Relaxed structures: P42/mnm TiO2(110) on Cmcm BaZnOS(110)

2 cells of TiO2(110) on 1 of BaZnOS(110), with [001] along [001]; the film is strained by +3.5% and +3.0% in the plane and −0.9% along its normal. The learned potential PET-MAD placed the film on the substrate, for up to three pairs of terminations. DFT then relaxed up to 6 Å on each side of the interface, with the rest of the substrate held and the rest of the film rigid, and the same atoms of each slab alone.

The interface (10 Ba, 58 O, 10 S, 24 Ti and 10 Zn atoms), relaxed in r2SCAN+rVV10:
112
Lattice="6.0943 0 0 0 6.7132 0 0 0 50.4" pbc="T T F"
S 1.523 3.465 6.64
Ba 4.57 2.953 7.221
Ba 1.523 0.067 7.884
S 4.569 6.024 7.973
Zn 1.523 3.237 8.902
O 3.061 2.078 9.384
O 6.072 2.082 9.386
Zn 4.569 0.824 9.708
S 1.524 5.017 10.459
Ba 4.571 3.988 10.833
Ba 1.522 1.367 11.611
S 4.569 0.287 11.961
Zn 1.524 4.467 12.726
O 0 3.259 13.096
O 3.047 3.259 13.096
Zn 4.571 2.05 13.466
S 1.524 6.209 14.248
Ba 4.571 5.146 14.574
Ba 1.524 2.523 15.377
S 4.571 1.46 15.703
Zn 1.524 5.619 16.485
O 0 4.41 16.855
O 3.047 4.41 16.855
Zn 4.571 3.202 17.226
S 1.524 0.647 18.008
Ba 4.571 6.297 18.334
Ba 1.524 3.675 19.137
S 4.571 2.611 19.462
Zn 1.527 0.032 20.296
O 3.083 5.622 20.543
O 0.006 5.58 20.593
Zn 4.568 4.404 20.857
S 1.512 1.622 22.041
Ba 4.577 0.701 22.126
S 4.514 3.651 22.942
Ba 1.479 4.563 23.176
Zn 1.611 1.124 24.329
Zn 4.539 5.212 24.431
O 0.002 6.391 24.608
O 2.947 6.359 24.61
O 2.776 2.671 25.305
O 6.073 2.71 25.345
Ti 4.603 2.719 26.43
O 4.449 4.83 26.373
O 1.44 4.885 26.474
Ti 0.052 6.295 26.534
O 1.472 0.752 26.612
O 4.502 0.763 26.604
Ti 1.517 2.998 26.631
Ti 3.054 6.222 26.564
O 5.941 2.832 27.809
O 2.981 2.854 27.825
O 2.959 6.082 28.484
O 5.989 6.085 28.482
O 1.431 1.503 29.716
O 4.483 1.495 29.738
Ti 3.011 2.632 29.725
Ti 6.041 2.633 29.737
O 1.399 4.087 29.75
Ti 4.476 5.909 29.75
O 4.458 4.082 29.784
Ti 1.417 5.916 29.757
O 2.946 6.12 30.972
O 5.993 6.12 30.972
O 2.946 2.762 31.7
O 5.993 2.762 31.7
O 1.424 0.703 32.944
O 4.471 0.703 32.944
Ti 1.422 2.764 32.944
Ti 4.47 2.764 32.944
O 1.421 4.823 32.943
O 4.468 4.823 32.943
Ti 2.947 6.121 32.944
Ti 5.994 6.121 32.944
O 2.946 2.763 34.187
O 5.993 2.763 34.187
O 2.946 6.118 34.915
O 5.993 6.118 34.915
O 1.421 1.467 36.157
O 4.468 1.467 36.157
Ti 2.947 2.764 36.159
Ti 5.994 2.764 36.159
O 1.424 4.059 36.159
O 4.471 4.059 36.159
Ti 1.422 6.121 36.159
Ti 4.47 6.121 36.159
O 2.946 6.12 37.401
O 5.993 6.12 37.401
O 2.946 2.762 38.129
O 5.993 2.762 38.129
Ti 1.421 2.998 39.268
Ti 4.468 2.998 39.268
O 1.422 4.779 39.341
O 4.469 4.779 39.341
O 1.425 0.705 39.383
O 4.472 0.705 39.383
Ti 2.948 6.294 39.456
Ti 5.995 6.294 39.456
O 2.947 2.792 40.611
O 5.994 2.792 40.611
O 2.946 6.084 41.288
O 5.993 6.084 41.288
Ti 2.936 2.765 42.406
Ti 5.984 2.765 42.406
O 1.452 1.472 42.679
O 4.499 1.472 42.679
O 1.446 3.956 42.713
O 4.493 3.956 42.713
Ti 1.473 6.154 42.748
Ti 4.52 6.154 42.748
O 2.974 6.101 43.771
O 6.021 6.101 43.771

The strained slab of P42/mnm TiO2(110) alone (48 O and 24 Ti atoms), relaxed in r2SCAN+rVV10:
72
Lattice="6.0943 0 0 0 6.7132 0 0 0 32" pbc="T T F"
O 2.948 2.723 6.786
O 5.996 2.722 6.786
O 1.422 0.572 7.84
O 4.468 0.572 7.839
Ti 1.433 2.814 7.806
Ti 4.481 2.814 7.806
O 1.42 4.808 7.864
O 4.468 4.808 7.864
Ti 2.951 6.122 8.136
Ti 5.998 6.118 8.136
O 2.939 2.725 9.266
O 5.986 2.725 9.266
O 2.945 6.13 9.935
O 5.991 6.129 9.935
Ti 2.943 2.917 11.099
Ti 5.99 2.918 11.099
O 1.419 1.409 11.21
O 4.466 1.409 11.211
O 1.419 4.045 11.176
O 4.466 4.045 11.176
Ti 1.421 6.335 11.277
Ti 4.468 6.335 11.277
O 2.943 6.108 12.422
O 5.99 6.108 12.422
O 2.943 2.75 13.15
O 5.99 2.75 13.15
O 1.421 0.691 14.394
O 4.468 0.691 14.394
Ti 1.419 2.752 14.394
Ti 4.466 2.752 14.394
O 1.418 4.811 14.393
O 4.465 4.811 14.393
Ti 2.943 6.109 14.394
Ti 5.991 6.109 14.394
O 2.943 2.751 15.636
O 5.99 2.751 15.636
O 2.943 6.106 16.365
O 5.99 6.106 16.365
O 1.418 1.455 17.607
O 4.465 1.455 17.607
Ti 2.943 2.752 17.609
Ti 5.991 2.752 17.609
O 1.421 4.047 17.609
O 4.468 4.047 17.609
Ti 1.419 6.109 17.609
Ti 4.466 6.109 17.609
O 2.943 6.108 18.851
O 5.99 6.108 18.851
O 2.943 2.75 19.579
O 5.99 2.75 19.579
Ti 1.417 2.986 20.718
Ti 4.465 2.986 20.718
O 1.422 0.693 20.833
O 4.469 0.693 20.833
O 1.419 4.767 20.791
O 4.466 4.767 20.791
Ti 2.945 6.282 20.905
Ti 5.992 6.282 20.905
O 2.944 2.78 22.061
O 5.991 2.78 22.061
O 2.943 6.072 22.738
O 5.99 6.072 22.738
Ti 2.933 2.753 23.856
Ti 5.981 2.753 23.856
O 1.449 1.46 24.129
O 4.496 1.46 24.129
O 1.443 3.944 24.163
O 4.49 3.944 24.163
Ti 1.47 6.142 24.198
Ti 4.517 6.142 24.198
O 2.971 6.089 25.221
O 6.018 6.089 25.221

The interface (10 Ba, 58 O, 10 S, 24 Ti and 10 Zn atoms), relaxed in r2SCAN+rVV10:
112
Lattice="6.0943 0 0 0 6.7132 0 0 0 51.2" pbc="T T F"
Zn 1.523 2.069 6.84
O 3.07 1.114 7.202
O 6.076 1.108 7.205
Zn 4.57 0.054 7.44
S 1.522 4.039 7.931
Ba 4.571 2.984 8.357
Ba 1.523 0.135 9.21
S 4.567 5.845 9.53
Zn 1.524 3.32 10.19
O 3.054 2.145 10.626
O 6.088 2.144 10.627
Zn 4.57 0.936 10.987
S 1.524 5.057 11.784
Ba 4.571 3.994 12.11
Ba 1.524 1.372 12.913
S 4.571 0.308 13.239
Zn 1.524 4.467 14.021
O 0 3.259 14.391
O 3.047 3.259 14.391
Zn 4.571 2.05 14.761
S 1.524 6.209 15.544
Ba 4.571 5.146 15.869
Ba 1.524 2.523 16.673
S 4.571 1.46 16.998
Zn 1.524 5.619 17.781
O 0 4.41 18.151
O 3.047 4.41 18.151
Zn 4.571 3.202 18.521
S 1.555 0.645 19.291
Ba 4.603 6.303 19.637
Ba 1.557 3.666 20.446
S 4.602 2.648 20.773
Zn 1.58 0.147 21.546
O 0.074 5.586 21.929
O 3.107 5.584 21.954
Zn 4.65 4.408 22.294
S 1.554 1.799 23.099
Ba 4.585 0.877 23.431
Ba 1.567 4.889 24.061
S 4.731 3.826 24.598
O 2.366 0.083 25.904
O 5.361 0.154 25.915
O 0.852 4.715 26.875
Ti 0.743 0.325 27.007
O 0.811 2.234 26.968
Ti 5.428 3.66 27.026
Ti 3.774 0.132 27.051
O 3.792 2.198 27.074
O 3.787 4.791 27.193
Ti 2.428 3.427 27.327
O 5.455 0.149 28.387
O 2.313 0.19 28.393
O 5.416 3.582 29.017
O 2.325 3.486 29.102
Ti 2.358 0.325 30.278
Ti 5.417 0.327 30.267
O 3.886 1.447 30.303
O 0.827 1.453 30.331
O 0.836 5.562 30.34
O 3.865 5.553 30.315
Ti 3.899 3.747 30.36
Ti 0.789 3.752 30.355
O 2.351 3.534 31.544
O 5.398 3.534 31.544
O 2.35 0.176 32.272
O 5.398 0.176 32.272
Ti 0.827 0.178 33.516
Ti 3.874 0.178 33.516
O 0.826 2.238 33.514
O 3.873 2.238 33.514
Ti 2.351 3.535 33.516
Ti 5.399 3.535 33.516
O 0.828 4.83 33.516
O 3.875 4.83 33.516
O 2.351 0.178 34.758
O 5.398 0.178 34.758
O 2.35 3.533 35.486
O 5.398 3.533 35.486
Ti 2.351 0.178 36.73
Ti 5.399 0.178 36.73
O 0.828 1.473 36.731
O 3.875 1.473 36.731
Ti 0.827 3.535 36.73
Ti 3.874 3.535 36.73
O 0.826 5.594 36.729
O 3.873 5.594 36.729
O 2.351 3.534 37.973
O 5.398 3.534 37.973
O 2.35 0.176 38.701
O 5.398 0.176 38.701
Ti 0.825 0.412 39.84
Ti 3.873 0.412 39.84
O 0.827 2.193 39.912
O 3.874 2.193 39.912
Ti 2.353 3.708 40.027
Ti 5.4 3.708 40.027
O 0.83 4.833 39.955
O 3.877 4.833 39.955
O 2.352 0.206 41.183
O 5.399 0.206 41.183
O 2.351 3.499 41.859
O 5.398 3.499 41.859
Ti 2.341 0.179 42.977
Ti 5.388 0.179 42.977
O 0.85 1.371 43.284
O 3.898 1.371 43.284
Ti 0.877 3.568 43.32
Ti 3.925 3.568 43.32
O 0.857 5.599 43.251
O 3.904 5.599 43.251
O 2.379 3.515 44.342
O 5.426 3.515 44.342

The interface (10 Ba, 58 O, 10 S, 24 Ti and 10 Zn atoms), relaxed in r2SCAN+rVV10:
112
Lattice="6.0943 0 0 0 6.7132 0 0 0 50.4" pbc="T T F"
Ba 1.526 0.262 6.551
S 4.569 5.927 6.569
Zn 1.525 3.242 7.886
O 0.084 2.05 7.964
O 2.96 2.047 7.958
Zn 4.571 0.891 8.077
S 1.524 5.123 9.03
Ba 4.571 4.001 9.159
Ba 1.522 1.305 10.304
S 4.568 0.315 10.444
Zn 1.524 4.447 11.28
O 0 3.259 11.619
O 3.047 3.259 11.619
Zn 4.571 2.05 11.989
S 1.524 6.209 12.771
Ba 4.571 5.146 13.097
Ba 1.524 2.523 13.9
S 4.571 1.46 14.226
Zn 1.524 5.619 15.008
O 0 4.41 15.378
O 3.047 4.41 15.378
Zn 4.571 3.202 15.749
S 1.524 0.647 16.531
Ba 4.571 6.297 16.857
Ba 1.524 3.675 17.66
S 4.571 2.611 17.985
Zn 1.524 0.057 18.768
O 0.005 5.54 19.119
O 3.044 5.541 19.118
Zn 4.571 4.359 19.501
S 1.524 1.799 20.313
Ba 4.571 0.729 20.474
Ba 1.524 4.814 21.498
S 4.571 3.754 21.778
Zn 1.524 1.051 22.617
O 3.145 0.012 22.657
O 5.997 0.012 22.659
Zn 4.571 5.517 23.218
Ba 4.569 1.706 24.013
S 1.522 2.832 24.134
O 4.565 5.928 25.318
O 1.535 5.995 25.451
O 3.124 1.408 26.485
O 6.033 1.402 26.495
Ti 1.55 2.47 26.472
Ti 0.087 5.917 26.533
Ti 3.09 5.887 26.511
O 3.116 3.931 26.586
O 6.039 3.943 26.594
Ti 4.601 2.765 26.944
O 1.491 5.999 27.9
O 4.533 6.012 27.887
O 1.513 2.569 28.579
O 4.55 2.638 28.682
O 3.021 4.707 29.837
O 6.069 4.712 29.84
Ti 1.528 5.829 29.812
Ti 4.571 5.861 29.786
O 3.006 0.587 29.862
O 6.047 0.594 29.872
Ti 2.924 2.41 29.852
Ti 6.073 2.411 29.963
O 1.497 2.619 31.091
O 4.544 2.619 31.091
O 1.496 5.974 31.82
O 4.544 5.974 31.82
O 3.019 1.322 33.062
O 6.066 1.322 33.062
Ti 1.497 2.619 33.064
Ti 4.545 2.619 33.064
O 3.022 3.914 33.064
O 6.069 3.914 33.064
Ti 3.02 5.976 33.064
Ti 6.067 5.976 33.064
O 1.497 5.975 34.306
O 4.544 5.975 34.306
O 1.496 2.617 35.034
O 4.544 2.617 35.034
O 3.022 0.558 36.279
O 6.069 0.558 36.279
Ti 3.02 2.619 36.278
Ti 6.067 2.619 36.278
O 3.019 4.678 36.277
O 6.066 4.678 36.277
Ti 1.497 5.976 36.279
Ti 4.545 5.976 36.279
O 1.497 2.619 37.521
O 4.544 2.619 37.521
O 1.496 5.974 38.249
O 4.544 5.974 38.249
Ti 3.018 6.21 39.388
Ti 6.066 6.21 39.388
O 3.02 1.277 39.46
O 6.067 1.277 39.46
O 3.023 3.917 39.503
O 6.07 3.917 39.503
Ti 1.499 2.792 39.575
Ti 4.546 2.792 39.575
O 1.497 6.004 40.731
O 4.545 6.004 40.731
O 1.497 2.583 41.407
O 4.544 2.583 41.407
Ti 1.487 5.977 42.525
Ti 4.534 5.977 42.525
O 3.044 0.455 42.832
O 6.091 0.455 42.832
O 0.003 4.684 42.799
O 3.05 4.684 42.799
Ti 0.023 2.653 42.868
Ti 3.071 2.653 42.868
O 1.525 2.599 43.89
O 4.572 2.599 43.89
